Crystal record: Mg4AsI5 (P-62m)

This crystal was derived from Mg4AsCl5 (P-62m; itself a randomly generated crystal) by replacing Cl by I.

Method
Structure relaxed by PBEsol in the program Quantum ESPRESSO. Also run on that structure: the hybrid PBE0 (VASP) and r2SCAN (GPAW). Relaxed separately: the machine-learned potential SevenNet-l3i5.

Computing times, on virtual CPUs of a shared server
Method | k-points | One run
PBEsol (Quantum ESPRESSO) | 4×4×5 | 3.4 min on 2 CPUs
r2SCAN (GPAW) | 4×4×5 | not given
PBE0 (VASP) | 2×2×3 | not given
SevenNet-l3i5 | n/a | under 1 s on 1 CPU
One run is the wall time to compute the 10-atom cell from scratch, at fixed geometry with those k-points, plus any analysis of its bands, orbitals and charges, which differs between methods.

A machine-learned potential finds that this structure, once disturbed, distorts and gains at least 73 meV per atom. The PBE0 k-mesh misses a band edge, which was reached by a step of 0.24 eV along the PBEsol bands. Spin-orbit coupling is left out of the properties listed below, though the crystal holds I. The formation energy's elemental references include the I2 molecule.

Structure
data_Mg4AsI5
_symmetry_space_group_name_H-M 'P-62m'
_symmetry_Int_Tables_number 189
_cell_length_a 8.285
_cell_length_b 8.285
_cell_length_c 5.888
_cell_angle_alpha 90
_cell_angle_beta 90
_cell_angle_gamma 120
loop_
_atom_site_label
_atom_site_fract_x
_atom_site_fract_y
_atom_site_fract_z
Mg1 0 0.6955 0.5
Mg2 0 0 0
I1 0 0.6613 0
I2 0.3333 0.6667 0.5
As1 0 0 0.5

Properties
Property | Method and value
Band gap (eV) | PBEsol gives 1.07, PBE0 gives 2.57, r2SCAN gives 1.73
Formation energy (eV/atom) | PBEsol gives −0.958, SevenNet-l3i5 gives −0.921
Volume per atom (Å³) | PBEsol gives 35.00, SevenNet-l3i5 gives 35.90
Bulk modulus (GPa) | SevenNet-l3i5 gives 24

In PBEsol the gap is indirect; the valence edge is mainly As p and I p.

Stability
At 0 K, SevenNet-l3i5 finds it unstable, with imaginary vibration at the zone centre (down to 129i cm⁻¹).